Relaxed structures from a DFT study of the etch step (*NH)(*O)2SiF + H2O(g) → (*NH)(*O)SiF(OH) + *OH (H2O breaking the Si-O back bond; NH in place of one of the site's O neighbours) on α-cristobalite SiO2(101) with 4.9 single silanols per nm²

They can include metastable forms, forms that only their symmetry keeps from distorting, and reference structures, such as a clean host or a free molecule. Many lattices were held, and may come from another functional. Learned potentials proposed many of the starting structures, and made any amorphous part.

A slab (1 F, 18 H, 1 N, 63 O and 32 Si atoms), relaxed in r2SCAN+rVV10 with the first 40 atoms held:
115
Lattice="12.8567 0 0 -2.0524 12.6918 0 0 0 25" pbc="T T F"
H 7.08 2.814 6
H 3.353 5.987 6
H -0.375 9.16 6
H 8.755 12.333 6
H 1.73 0.184 6.474
H 10.859 3.357 6.474
H 7.132 6.53 6.474
H 3.405 9.703 6.474
O 5.86 1.102 7.332
O 2.133 4.275 7.332
O 11.262 7.448 7.332
O 7.535 10.621 7.332
Si 6.589 2.542 7.355
Si 2.862 5.715 7.355
Si -0.866 8.888 7.355
Si 8.264 12.061 7.355
Si 2.254 0.295 7.843
O 9.267 0.518 7.774
Si 11.383 3.467 7.843
O 5.539 3.691 7.774
Si 7.656 6.64 7.843
O 1.812 6.864 7.774
Si 3.929 9.813 7.843
O 10.941 10.037 7.774
O 0 2.816 7.898
O 9.129 5.989 7.898
O 5.402 9.162 7.898
O 1.675 12.335 7.898
Si 5.232 0.017 8.345
O 2.383 1.84 8.29
Si 1.505 3.19 8.345
O 11.512 5.013 8.29
Si 10.634 6.363 8.345
O 7.785 8.186 8.29
Si 6.907 9.536 8.345
O 4.058 11.358 8.29
O 7.806 2.577 8.414
O 4.078 5.75 8.414
O 0.351 8.923 8.414
O 9.481 12.096 8.414
Si 5.381 4.89 8.844
Si 10.773 11.239 8.848
Si 9.102 1.715 8.853
O 10.408 2.671 8.863
O 6.677 5.853 8.864
Si 1.652 8.067 8.852
O 2.954 9.023 8.869
O -0.772 12.185 8.869
O 5.27 0.623 9.84
O 1.567 3.829 9.828
O 10.693 7.035 9.808
O 6.891 10.157 9.84
O 8.881 1.124 10.334
O 5.219 4.259 10.321
O 10.507 10.682 10.342
O 1.468 7.504 10.359
O 0.203 2.113 11.242
O 9.248 5.347 11.171
Si 10.026 6.761 11.245
Si 4.606 0.405 11.288
Si 0.937 3.553 11.284
Si 6.291 10.042 11.338
O 1.704 11.705 11.264
O 5.408 8.674 11.433
O 3.607 1.65 11.577
O -0.1 4.743 11.629
O 9.003 7.952 11.602
O 5.414 11.336 11.704
Si 9.444 1.35 11.835
Si 5.752 4.534 11.823
O 10.937 0.709 11.922
Si 1.954 7.685 11.892
O -0.343 10.141 11.929
Si 11.05 10.822 11.855
O 9.66 2.941 12.143
O 7.219 3.922 12.088
O 5.848 6.124 12.073
O 3.428 7.088 12.136
Si 12.446 1.066 12.318
Si 8.778 4.281 12.303
O 2.053 9.269 12.293
Si 1.139 10.618 12.321
O -1.616 12.372 12.305
O 2.087 3.58 12.427
O 11.188 6.749 12.372
Si 4.984 7.447 12.409
O 7.499 9.964 12.41
O 5.685 0.386 12.472
Si 3.453 2.769 12.737
Si -0.355 5.888 12.747
O 4.709 3.786 12.817
O 0.908 6.898 12.841
Si 8.777 9.058 12.766
H 3.647 10.033 12.94
O 10.067 10.035 12.863
N 8.403 0.686 12.976
Si 4.988 12.313 12.993
O 4.095 10.611 13.584
O 12.538 1.761 13.797
O 9.003 4.948 13.778
O 1.255 11.199 13.841
H 8.529 1.111 13.887
O 5.16 7.837 13.968
H 1.086 12.14 13.973
H 9.915 4.928 14.105
O 3.258 2.016 14.177
O -0.714 5.181 14.172
O 8.432 8.319 14.174
H -0.339 4.306 14.326
H 8.757 7.418 14.293
H 6.044 8.089 14.266
H 3.479 10.739 14.319
H 0.4 1.472 14.367
F 4.84 12.485 14.621
H 4.027 2.012 14.755

A slab (1 F, 18 H, 1 N, 63 O and 32 Si atoms), relaxed in r2SCAN+rVV10 with the first 40 atoms held:
115
Lattice="12.8567 0 0 -2.0524 12.6918 0 0 0 25" pbc="T T F"
H 7.08 2.814 6
H 3.353 5.987 6
H -0.375 9.16 6
H 8.755 12.333 6
H 1.73 0.184 6.474
H 10.859 3.357 6.474
H 7.132 6.53 6.474
H 3.405 9.703 6.474
O 5.86 1.102 7.332
O 2.133 4.275 7.332
O 11.262 7.448 7.332
O 7.535 10.621 7.332
Si 6.589 2.542 7.355
Si 2.862 5.715 7.355
Si -0.866 8.888 7.355
Si 8.264 12.061 7.355
Si 2.254 0.295 7.843
O 9.267 0.518 7.774
Si 11.383 3.467 7.843
O 5.539 3.691 7.774
Si 7.656 6.64 7.843
O 1.812 6.864 7.774
Si 3.929 9.813 7.843
O 10.941 10.037 7.774
O 0 2.816 7.898
O 9.129 5.989 7.898
O 5.402 9.162 7.898
O 1.675 12.335 7.898
Si 5.232 0.017 8.345
O 2.383 1.84 8.29
Si 1.505 3.19 8.345
O 11.512 5.013 8.29
Si 10.634 6.363 8.345
O 7.785 8.186 8.29
Si 6.907 9.536 8.345
O 4.058 11.358 8.29
O 7.806 2.577 8.414
O 4.078 5.75 8.414
O 0.351 8.923 8.414
O 9.481 12.096 8.414
Si 9.099 1.715 8.863
O 10.408 2.668 8.865
Si 5.381 4.893 8.852
O 6.683 5.846 8.864
Si 1.651 8.067 8.854
O 2.956 9.017 8.866
Si 10.78 11.24 8.85
O -0.77 12.192 8.868
O 5.251 0.671 9.813
O 1.545 3.814 9.835
O 10.667 7.011 9.82
O 6.909 10.174 9.825
O 8.872 1.156 10.366
O 5.205 4.314 10.353
O 1.441 7.52 10.361
O 10.581 10.684 10.355
O 0.051 2.146 11.211
O 9.176 5.383 11.233
O 5.724 8.28 11.22
Si 4.589 0.459 11.253
Si 0.854 3.552 11.264
Si 10 6.778 11.265
Si 6.263 9.817 11.258
O 1.872 11.68 11.341
O 3.433 1.575 11.504
O -0.152 4.768 11.594
O 9.01 8.002 11.607
O 5.04 10.821 11.565
Si 9.386 1.37 11.89
Si 5.689 4.448 11.893
Si 1.962 7.682 11.888
Si 11.084 10.882 11.88
O 3.449 7.079 12.029
O 10.855 0.704 12.079
O 7.171 3.843 12.117
O -0.287 10.282 12.07
O 9.59 2.955 12.175
Si 12.385 1.112 12.348
Si 8.708 4.295 12.347
O -1.649 12.445 12.295
O 5.721 0.769 12.353
O 1.983 3.519 12.435
O 5.768 5.969 12.397
O 11.176 6.772 12.381
Si 5 7.387 12.367
O 2.052 9.231 12.35
O 7.438 9.986 12.375
Si 1.255 10.625 12.408
H 4.763 10.834 12.5
Si 3.333 2.667 12.698
Si -0.368 5.895 12.739
Si 8.755 9.123 12.749
O 4.626 3.62 12.792
O 0.929 6.859 12.831
O 10.04 10.11 12.847
N 8.4 0.588 13.047
Si 6.781 0.476 13.521
H 6.901 12.567 13.517
O 12.551 1.824 13.812
O 8.92 4.953 13.824
O 5.083 8.141 13.8
O 1.484 11.246 13.908
O 3.161 1.864 14.121
O 4.507 11.667 14.129
H 1.119 12.127 14.066
H 9.83 4.93 14.156
O -0.73 5.171 14.154
H 5.962 8.303 14.165
O 8.41 8.414 14.172
H 0.538 1.682 14.256
H -0.39 4.278 14.285
H 8.751 7.527 14.327
H 3.605 11.425 14.389
F 6.4 1.526 14.659
H 3.876 2.01 14.752

A slab (1 F, 18 H, 1 N, 63 O and 32 Si atoms), relaxed in r2SCAN+rVV10 with the first 40 atoms held:
115
Lattice="12.8567 0 0 -2.0524 12.6918 0 0 0 25" pbc="T T F"
H 7.08 2.814 6
H 3.353 5.987 6
H -0.375 9.16 6
H 8.755 12.333 6
H 1.73 0.184 6.474
H 10.859 3.357 6.474
H 7.132 6.53 6.474
H 3.405 9.703 6.474
O 5.86 1.102 7.332
O 2.133 4.275 7.332
O 11.262 7.448 7.332
O 7.535 10.621 7.332
Si 6.589 2.542 7.355
Si 2.862 5.715 7.355
Si -0.866 8.888 7.355
Si 8.264 12.061 7.355
Si 2.254 0.295 7.843
O 9.267 0.518 7.774
Si 11.383 3.467 7.843
O 5.539 3.691 7.774
Si 7.656 6.64 7.843
O 1.812 6.864 7.774
Si 3.929 9.813 7.843
O 10.941 10.037 7.774
O 0 2.816 7.898
O 9.129 5.989 7.898
O 5.402 9.162 7.898
O 1.675 12.335 7.898
Si 5.232 0.017 8.345
O 2.383 1.84 8.29
Si 1.505 3.19 8.345
O 11.512 5.013 8.29
Si 10.634 6.363 8.345
O 7.785 8.186 8.29
Si 6.907 9.536 8.345
O 4.058 11.358 8.29
O 7.806 2.577 8.414
O 4.078 5.75 8.414
O 0.351 8.923 8.414
O 9.481 12.096 8.414
Si 9.105 1.718 8.853
O 10.409 2.672 8.865
Si 5.378 4.892 8.855
O 6.679 5.85 8.865
Si 1.648 8.065 8.851
O 2.956 9.017 8.869
Si 10.778 11.238 8.852
O -0.773 12.19 8.866
O 5.258 0.629 9.837
O 1.563 3.867 9.807
O 10.679 7.03 9.81
O 6.897 10.161 9.837
O 1.429 7.482 10.342
O 10.548 10.674 10.347
O 8.917 1.141 10.356
O 5.202 4.314 10.357
O 0.223 2.137 11.205
O 9.166 5.405 11.187
Si 9.994 6.793 11.244
Si 4.577 0.375 11.275
Si 0.927 3.593 11.256
O 5.482 8.513 11.32
Si 6.263 9.932 11.301
O 1.721 11.664 11.258
O 3.577 1.603 11.595
O -0.143 4.753 11.602
O 9.002 8.015 11.585
O 5.243 11.14 11.654
Si 9.486 1.419 11.85
Si 5.697 4.506 11.89
Si 1.917 7.67 11.873
Si 11.077 10.852 11.869
O -0.327 10.175 12.022
O 10.968 0.81 12.057
O 9.631 3.006 12.15
O 7.182 3.914 12.117
O 3.388 7.034 12.068
Si 12.517 1.123 12.341
Si 8.725 4.332 12.324
O 5.781 6.072 12.285
O 2.053 9.226 12.279
O -1.6 12.411 12.262
O 5.735 0.391 12.409
O 2.091 3.646 12.379
O 11.149 6.754 12.376
Si 4.914 7.429 12.388
O 7.438 9.969 12.408
Si 1.195 10.6 12.374
Si 3.376 2.728 12.744
Si -0.393 5.883 12.738
O 4.674 3.688 12.844
O 0.879 6.878 12.833
Si 8.761 9.107 12.759
Si 5.058 12.312 12.751
N 8.434 0.648 12.94
O 10.026 10.112 12.853
O -0.136 1.823 13.803
O 8.961 4.993 13.797
O 1.369 11.271 13.832
H 8.744 0.708 13.904
O 4.984 8.055 13.895
H 9.877 4.973 14.115
O -0.764 5.157 14.15
H 0.767 1.785 14.154
O 2.995 1.998 14.151
O 8.428 8.363 14.165
F 4.869 11.651 14.192
H 3.341 1.107 14.294
H -0.399 4.277 14.299
H 8.768 7.469 14.292
H 5.865 8.198 14.265
H 1.911 10.728 14.464
H 3.468 9.12 14.843
O 3.038 9.825 15.354
H 3.741 10.481 15.439

A slab (1 F, 18 H, 1 N, 63 O and 32 Si atoms), relaxed in r2SCAN+rVV10 with the first 40 atoms held:
115
Lattice="12.8567 0 0 -2.0524 12.6918 0 0 0 25" pbc="T T F"
H 7.08 2.814 6
H 3.353 5.987 6
H -0.375 9.16 6
H 8.755 12.333 6
H 1.73 0.184 6.474
H 10.859 3.357 6.474
H 7.132 6.53 6.474
H 3.405 9.703 6.474
O 5.86 1.102 7.332
O 2.133 4.275 7.332
O 11.262 7.448 7.332
O 7.535 10.621 7.332
Si 6.589 2.542 7.355
Si 2.862 5.715 7.355
Si -0.866 8.888 7.355
Si 8.264 12.061 7.355
Si 2.254 0.295 7.843
O 9.267 0.518 7.774
Si 11.383 3.467 7.843
O 5.539 3.691 7.774
Si 7.656 6.64 7.843
O 1.812 6.864 7.774
Si 3.929 9.813 7.843
O 10.941 10.037 7.774
O 0 2.816 7.898
O 9.129 5.989 7.898
O 5.402 9.162 7.898
O 1.675 12.335 7.898
Si 5.232 0.017 8.345
O 2.383 1.84 8.29
Si 1.505 3.19 8.345
O 11.512 5.013 8.29
Si 10.634 6.363 8.345
O 7.785 8.186 8.29
Si 6.907 9.536 8.345
O 4.058 11.358 8.29
O 7.806 2.577 8.414
O 4.078 5.75 8.414
O 0.351 8.923 8.414
O 9.481 12.096 8.414
Si 9.105 1.718 8.852
O 10.409 2.673 8.866
Si 5.378 4.892 8.856
O 6.679 5.85 8.865
Si 1.648 8.064 8.851
O 2.955 9.017 8.868
Si 10.778 11.238 8.852
O -0.773 12.191 8.866
O 5.255 0.629 9.837
O 1.562 3.866 9.808
O 10.677 7.029 9.812
O 6.899 10.163 9.836
O 1.429 7.481 10.341
O 10.55 10.673 10.348
O 8.918 1.14 10.355
O 5.203 4.315 10.358
O 0.217 2.139 11.206
O 9.164 5.405 11.192
Si 9.993 6.793 11.246
Si 4.575 0.376 11.276
Si 0.923 3.594 11.256
O 5.484 8.511 11.316
Si 6.262 9.933 11.299
O 1.719 11.666 11.261
O 3.576 1.605 11.596
O -0.146 4.754 11.601
O 9.001 8.016 11.587
O 5.239 11.139 11.651
Si 9.484 1.416 11.851
Si 5.696 4.507 11.892
Si 1.917 7.669 11.873
Si 11.079 10.852 11.869
O -0.326 10.176 12.029
O 10.966 0.809 12.064
O 9.627 3.004 12.148
O 7.179 3.914 12.121
O 3.389 7.033 12.067
Si 12.516 1.123 12.344
Si 8.723 4.33 12.326
O 5.782 6.073 12.288
O 2.055 9.225 12.277
O -1.6 12.412 12.261
O 5.735 0.393 12.408
O 2.086 3.645 12.381
O 11.148 6.755 12.378
Si 4.914 7.431 12.387
O 7.437 9.972 12.407
Si 1.197 10.599 12.377
Si 3.373 2.73 12.744
Si -0.394 5.885 12.738
O 4.671 3.691 12.844
O 0.879 6.877 12.832
Si 8.76 9.11 12.759
Si 5.055 12.31 12.75
N 8.433 0.644 12.939
O 10.025 10.113 12.853
O -0.133 1.82 13.806
O 8.962 4.986 13.801
O 1.378 11.266 13.836
H 8.749 0.694 13.902
O 4.984 8.064 13.891
H 9.881 4.972 14.113
H 0.772 1.785 14.152
O 2.993 2.001 14.153
O -0.764 5.159 14.151
O 8.423 8.368 14.166
F 4.864 11.648 14.19
H 3.348 1.114 14.299
H -0.394 4.28 14.301
H 8.765 7.475 14.296
H 5.867 8.21 14.258
H 1.924 10.722 14.465
H 3.505 9.152 14.837
O 3.038 9.821 15.365
H 3.718 10.49 15.509

A slab (1 F, 18 H, 1 N, 63 O and 32 Si atoms), relaxed in r2SCAN+rVV10 with the first 40 atoms held:
115
Lattice="12.8567 0 0 -2.0524 12.6918 0 0 0 25" pbc="T T F"
H 7.08 2.814 6
H 3.353 5.987 6
H -0.375 9.16 6
H 8.755 12.333 6
H 1.73 0.184 6.474
H 10.859 3.357 6.474
H 7.132 6.53 6.474
H 3.405 9.703 6.474
O 5.86 1.102 7.332
O 2.133 4.275 7.332
O 11.262 7.448 7.332
O 7.535 10.621 7.332
Si 6.589 2.542 7.355
Si 2.862 5.715 7.355
Si -0.866 8.888 7.355
Si 8.264 12.061 7.355
Si 2.254 0.295 7.843
O 9.267 0.518 7.774
Si 11.383 3.467 7.843
O 5.539 3.691 7.774
Si 7.656 6.64 7.843
O 1.812 6.864 7.774
Si 3.929 9.813 7.843
O 10.941 10.037 7.774
O 0 2.816 7.898
O 9.129 5.989 7.898
O 5.402 9.162 7.898
O 1.675 12.335 7.898
Si 5.232 0.017 8.345
O 2.383 1.84 8.29
Si 1.505 3.19 8.345
O 11.512 5.013 8.29
Si 10.634 6.363 8.345
O 7.785 8.186 8.29
Si 6.907 9.536 8.345
O 4.058 11.358 8.29
O 7.806 2.577 8.414
O 4.078 5.75 8.414
O 0.351 8.923 8.414
O 9.481 12.096 8.414
Si 1.648 8.064 8.849
Si 10.78 11.239 8.849
Si 9.105 1.717 8.852
O 10.408 2.671 8.865
Si 5.377 4.891 8.854
O 6.679 5.848 8.865
O 2.954 9.018 8.869
O -0.772 12.192 8.865
O 5.266 0.636 9.835
O 1.578 3.878 9.8
O 10.66 7.022 9.818
O 6.9 10.151 9.842
O 5.19 4.302 10.349
O 1.419 7.479 10.336
O 10.569 10.674 10.345
O 8.924 1.123 10.35
O 0.242 2.146 11.185
Si 0.946 3.601 11.25
Si 4.609 0.375 11.28
O 9.187 5.414 11.255
Si 10.015 6.803 11.279
O 5.506 8.494 11.345
Si 6.297 9.905 11.318
O 1.776 11.652 11.267
O 3.593 1.581 11.623
O -0.122 4.754 11.604
O 9.039 8.032 11.643
O 5.266 11.11 11.682
Si 9.519 1.405 11.834
Si 5.721 4.484 11.871
Si 1.953 7.64 11.854
Si -1.732 10.867 11.853
O 11.003 0.79 12.025
O 3.42 6.99 11.997
O -0.283 10.174 11.999
O 9.661 2.99 12.121
O 7.196 3.856 12.051
O -1.536 12.429 12.229
Si 12.548 1.122 12.315
Si 8.725 4.295 12.334
O 5.825 6.044 12.27
O 2.102 9.2 12.268
O 5.78 0.395 12.403
O 2.113 3.643 12.371
O 11.2 6.763 12.379
Si 4.938 7.388 12.394
O 7.478 9.96 12.415
Si 1.242 10.567 12.352
Si 3.395 2.732 12.747
Si -0.356 5.881 12.748
Si 5.098 12.31 12.744
O 4.701 3.677 12.842
O 0.927 6.866 12.839
Si 8.825 9.147 12.806
N 8.482 0.63 12.939
O 10.082 10.161 12.859
O -0.121 1.818 13.782
O 8.853 4.858 13.848
O 1.413 11.229 13.828
H 8.803 0.687 13.899
O 5.094 7.919 13.914
H 0.783 1.798 14.132
O 3.003 2.027 14.167
H 9.738 5.081 14.166
O -0.692 5.155 14.165
F 4.881 11.673 14.206
H 3.382 1.155 14.336
H -0.42 4.233 14.255
H 4.399 8.472 14.314
O 8.697 8.499 14.28
H 7.912 7.97 14.46
H 1.901 10.673 14.461
H 3.969 10.429 15.122
O 3.334 9.704 15.236
H 3.319 9.502 16.178

A slab (1 F, 18 H, 1 N, 63 O and 32 Si atoms), relaxed in r2SCAN+rVV10 with the first 40 atoms held:
115
Lattice="12.8567 0 0 -2.0524 12.6918 0 0 0 25" pbc="T T F"
H 7.08 2.814 6
H 3.353 5.987 6
H -0.375 9.16 6
H 8.755 12.333 6
H 1.73 0.184 6.474
H 10.859 3.357 6.474
H 7.132 6.53 6.474
H 3.405 9.703 6.474
O 5.86 1.102 7.332
O 2.133 4.275 7.332
O 11.262 7.448 7.332
O 7.535 10.621 7.332
Si 6.589 2.542 7.355
Si 2.862 5.715 7.355
Si -0.866 8.888 7.355
Si 8.264 12.061 7.355
Si 2.254 0.295 7.843
O 9.267 0.518 7.774
Si 11.383 3.467 7.843
O 5.539 3.691 7.774
Si 7.656 6.64 7.843
O 1.812 6.864 7.774
Si 3.929 9.813 7.843
O 10.941 10.037 7.774
O 0 2.816 7.898
O 9.129 5.989 7.898
O 5.402 9.162 7.898
O 1.675 12.335 7.898
Si 5.232 0.017 8.345
O 2.383 1.84 8.29
Si 1.505 3.19 8.345
O 11.512 5.013 8.29
Si 10.634 6.363 8.345
O 7.785 8.186 8.29
Si 6.907 9.536 8.345
O 4.058 11.358 8.29
O 7.806 2.577 8.414
O 4.078 5.75 8.414
O 0.351 8.923 8.414
O 9.481 12.096 8.414
Si 10.776 11.239 8.847
Si 9.106 1.717 8.857
O 10.408 2.673 8.866
Si 5.378 4.89 8.854
O 6.679 5.849 8.864
Si 1.65 8.065 8.855
O 2.953 9.022 8.866
O -0.772 12.187 8.867
O 5.24 0.637 9.837
O 1.552 3.862 9.808
O 10.678 7.032 9.81
O 6.911 10.17 9.83
O 5.204 4.29 10.344
O 10.519 10.682 10.341
O 8.931 1.136 10.362
O 1.455 7.498 10.356
O 0.216 2.129 11.219
O 9.192 5.382 11.185
Si 10 6.783 11.245
Si 4.563 0.39 11.278
Si 0.917 3.589 11.258
O 5.481 8.517 11.29
Si 6.262 9.933 11.287
O 1.708 11.672 11.254
O 3.566 1.61 11.63
O -0.152 4.75 11.604
O 8.993 7.995 11.587
O 5.247 11.15 11.62
Si 9.484 1.398 11.866
Si 5.709 4.504 11.871
Si 1.942 7.68 11.893
Si 11.055 10.839 11.855
O -0.349 10.15 11.974
O 10.97 0.792 12.086
O 7.191 3.902 12.101
O 3.412 7.06 12.104
O 9.632 2.984 12.174
O 5.805 6.074 12.225
Si 8.732 4.317 12.323
O 2.044 9.244 12.302
Si 1.163 10.589 12.337
O -1.593 12.392 12.28
O 5.72 0.378 12.41
Si 12.521 1.111 12.358
O 2.08 3.648 12.377
O 11.158 6.762 12.374
Si 4.954 7.439 12.393
O 7.436 9.966 12.398
Si -0.385 5.89 12.736
Si 5.043 12.29 12.746
Si 3.377 2.758 12.769
O 4.686 3.705 12.838
O 0.891 6.876 12.83
Si 8.749 9.093 12.754
O 10.019 10.096 12.849
N 8.42 0.627 12.945
O -0.109 1.796 13.822
O 8.958 4.992 13.793
O 1.283 11.226 13.836
H 8.679 0.741 13.92
O 5.107 8.037 13.887
H 0.713 11.983 14.012
H 0.81 1.828 14.134
H 9.873 4.979 14.113
O 2.982 2.083 14.188
O -0.76 5.177 14.154
H 5.999 8.21 14.214
O 8.421 8.355 14.164
F 4.804 11.599 14.16
H -0.365 4.315 14.33
H 8.727 7.448 14.277
H 3.662 1.58 14.702
H 2.865 12.442 14.972
O 4.767 0.571 15.465
H 4.642 0.301 16.379

A slab (1 F, 18 H, 1 N, 63 O and 32 Si atoms), relaxed in r2SCAN+rVV10 with the first 40 atoms held:
115
Lattice="12.8567 0 0 -2.0524 12.6918 0 0 0 25" pbc="T T F"
H 7.08 2.814 6
H 3.353 5.987 6
H -0.375 9.16 6
H 8.755 12.333 6
H 1.73 0.184 6.474
H 10.859 3.357 6.474
H 7.132 6.53 6.474
H 3.405 9.703 6.474
O 5.86 1.102 7.332
O 2.133 4.275 7.332
O 11.262 7.448 7.332
O 7.535 10.621 7.332
Si 6.589 2.542 7.355
Si 2.862 5.715 7.355
Si -0.866 8.888 7.355
Si 8.264 12.061 7.355
Si 2.254 0.295 7.843
O 9.267 0.518 7.774
Si 11.383 3.467 7.843
O 5.539 3.691 7.774
Si 7.656 6.64 7.843
O 1.812 6.864 7.774
Si 3.929 9.813 7.843
O 10.941 10.037 7.774
O 0 2.816 7.898
O 9.129 5.989 7.898
O 5.402 9.162 7.898
O 1.675 12.335 7.898
Si 5.232 0.017 8.345
O 2.383 1.84 8.29
Si 1.505 3.19 8.345
O 11.512 5.013 8.29
Si 10.634 6.363 8.345
O 7.785 8.186 8.29
Si 6.907 9.536 8.345
O 4.058 11.358 8.29
O 7.806 2.577 8.414
O 4.078 5.75 8.414
O 0.351 8.923 8.414
O 9.481 12.096 8.414
Si 9.1 1.715 8.86
O 10.407 2.667 8.868
Si 5.378 4.892 8.857
O 6.681 5.847 8.864
Si 1.65 8.066 8.854
O 2.956 9.019 8.865
Si 10.782 11.239 8.853
O -0.772 12.195 8.865
O 5.261 0.661 9.822
O 1.531 3.861 9.809
O 10.649 7.013 9.821
O 6.961 10.161 9.827
O 8.871 1.128 10.361
O 5.187 4.322 10.359
O 1.442 7.511 10.356
O 10.605 10.672 10.355
O 0.044 2.225 11.204
Si 0.833 3.639 11.24
O 9.096 5.449 11.247
O 5.56 8.406 11.245
Si 6.248 9.868 11.243
H 5.274 11.84 11.153
Si 4.573 0.49 11.267
Si 9.954 6.823 11.26
O 1.825 11.726 11.333
O 3.466 1.645 11.52
O 5.063 10.956 11.481
O -0.185 4.852 11.552
O 8.986 8.076 11.576
Si 9.384 1.409 11.886
Si 5.641 4.49 11.909
Si 1.919 7.718 11.893
Si 11.077 10.929 11.885
O 10.861 0.792 12.119
O 9.538 3.004 12.114
O 7.121 3.889 12.147
O 3.39 7.093 12.101
O -0.306 10.331 12.152
O -1.662 12.504 12.222
O 5.747 0.729 12.345
Si 12.407 1.183 12.348
O 5.739 6.038 12.349
O 2.042 9.277 12.292
O 1.98 3.659 12.382
Si 8.66 4.338 12.351
O 11.11 6.811 12.395
Si 4.937 7.435 12.394
O 7.385 10.01 12.393
Si 1.246 10.675 12.432
Si 3.272 2.74 12.709
Si -0.419 5.945 12.729
Si 8.733 9.176 12.741
O 4.582 3.678 12.823
O 0.856 6.936 12.834
O 9.996 10.187 12.839
N 8.391 0.585 13.011
Si 6.781 0.455 13.548
H 6.942 12.681 13.575
O -0.219 1.868 13.809
O 8.909 4.949 13.837
O 5.083 8.177 13.832
H 4.678 10.937 13.756
O 1.44 11.335 13.908
H 0.69 1.821 14.144
O 2.876 1.996 14.104
O -0.772 5.19 14.128
H 9.822 4.913 14.159
H 5.969 8.221 14.215
O 8.399 8.454 14.158
H 3.29 1.152 14.32
H -0.378 4.323 14.284
H 2.34 11.307 14.271
O 4.428 11.715 14.273
H 8.848 7.63 14.373
F 6.436 1.518 14.666

A slab (1 F, 18 H, 1 N, 63 O and 32 Si atoms), relaxed in r2SCAN+rVV10 with the first 40 atoms held:
115
Lattice="12.8567 0 0 -2.0524 12.6918 0 0 0 25" pbc="T T F"
H 7.08 2.814 6
H 3.353 5.987 6
H -0.375 9.16 6
H 8.755 12.333 6
H 1.73 0.184 6.474
H 10.859 3.357 6.474
H 7.132 6.53 6.474
H 3.405 9.703 6.474
O 5.86 1.102 7.332
O 2.133 4.275 7.332
O 11.262 7.448 7.332
O 7.535 10.621 7.332
Si 6.589 2.542 7.355
Si 2.862 5.715 7.355
Si -0.866 8.888 7.355
Si 8.264 12.061 7.355
Si 2.254 0.295 7.843
O 9.267 0.518 7.774
Si 11.383 3.467 7.843
O 5.539 3.691 7.774
Si 7.656 6.64 7.843
O 1.812 6.864 7.774
Si 3.929 9.813 7.843
O 10.941 10.037 7.774
O 0 2.816 7.898
O 9.129 5.989 7.898
O 5.402 9.162 7.898
O 1.675 12.335 7.898
Si 5.232 0.017 8.345
O 2.383 1.84 8.29
Si 1.505 3.19 8.345
O 11.512 5.013 8.29
Si 10.634 6.363 8.345
O 7.785 8.186 8.29
Si 6.907 9.536 8.345
O 4.058 11.358 8.29
O 7.806 2.577 8.414
O 4.078 5.75 8.414
O 0.351 8.923 8.414
O 9.481 12.096 8.414
Si 1.647 8.066 8.85
Si 9.1 1.715 8.862
O 10.407 2.667 8.867
Si 5.377 4.892 8.856
O 6.68 5.847 8.866
O 2.956 9.016 8.867
Si 10.785 11.24 8.851
O -0.771 12.197 8.863
O 5.267 0.665 9.82
O 1.548 3.866 9.805
O 10.636 7.012 9.824
O 6.967 10.139 9.837
O 1.409 7.505 10.344
O 8.875 1.126 10.363
O 5.175 4.327 10.359
O 10.626 10.677 10.355
O 0.051 2.224 11.176
Si 0.844 3.633 11.23
H 5.309 11.82 11.156
Si 4.598 0.473 11.27
O 9.106 5.456 11.28
Si 9.966 6.83 11.28
O 5.584 8.398 11.301
Si 6.291 9.853 11.274
O 1.887 11.693 11.334
O 3.471 1.605 11.538
O -0.172 4.842 11.545
O 5.107 10.945 11.512
O 9.007 8.084 11.613
Si 9.401 1.411 11.885
Si 5.64 4.468 11.906
Si 1.912 7.685 11.87
Si -1.739 10.948 11.878
O 3.381 7.026 12.019
O 10.879 0.79 12.106
O 9.549 3.006 12.109
O 7.122 3.867 12.114
O -0.267 10.341 12.139
O -1.62 12.525 12.205
O 5.778 0.729 12.339
Si 12.424 1.187 12.329
O 2.067 9.238 12.288
O 1.99 3.636 12.374
Si 8.653 4.329 12.359
O 5.719 6.008 12.388
O 11.142 6.803 12.389
Si 4.908 7.401 12.378
O 7.426 9.987 12.418
Si 1.289 10.649 12.428
Si 3.275 2.714 12.712
Si -0.406 5.922 12.733
O 4.59 3.645 12.822
O 0.877 6.909 12.842
Si 8.803 9.195 12.785
O 10.041 10.231 12.841
N 8.417 0.591 13.021
Si 6.806 0.455 13.547
H 9.023 0.007 13.593
H 4.741 10.945 13.747
O -0.209 1.888 13.786
O 5.049 8.185 13.802
O 8.817 4.902 13.865
O 1.496 11.293 13.909
H 0.696 1.833 14.131
O 2.874 1.992 14.116
O -0.737 5.154 14.127
H -0.452 4.235 14.212
H 9.714 5.067 14.184
H 2.412 11.313 14.233
O 8.715 8.534 14.256
O 4.452 11.709 14.265
H 3.312 1.171 14.365
H 8.047 7.859 14.407
H 4.616 7.816 14.576
F 6.441 1.508 14.669
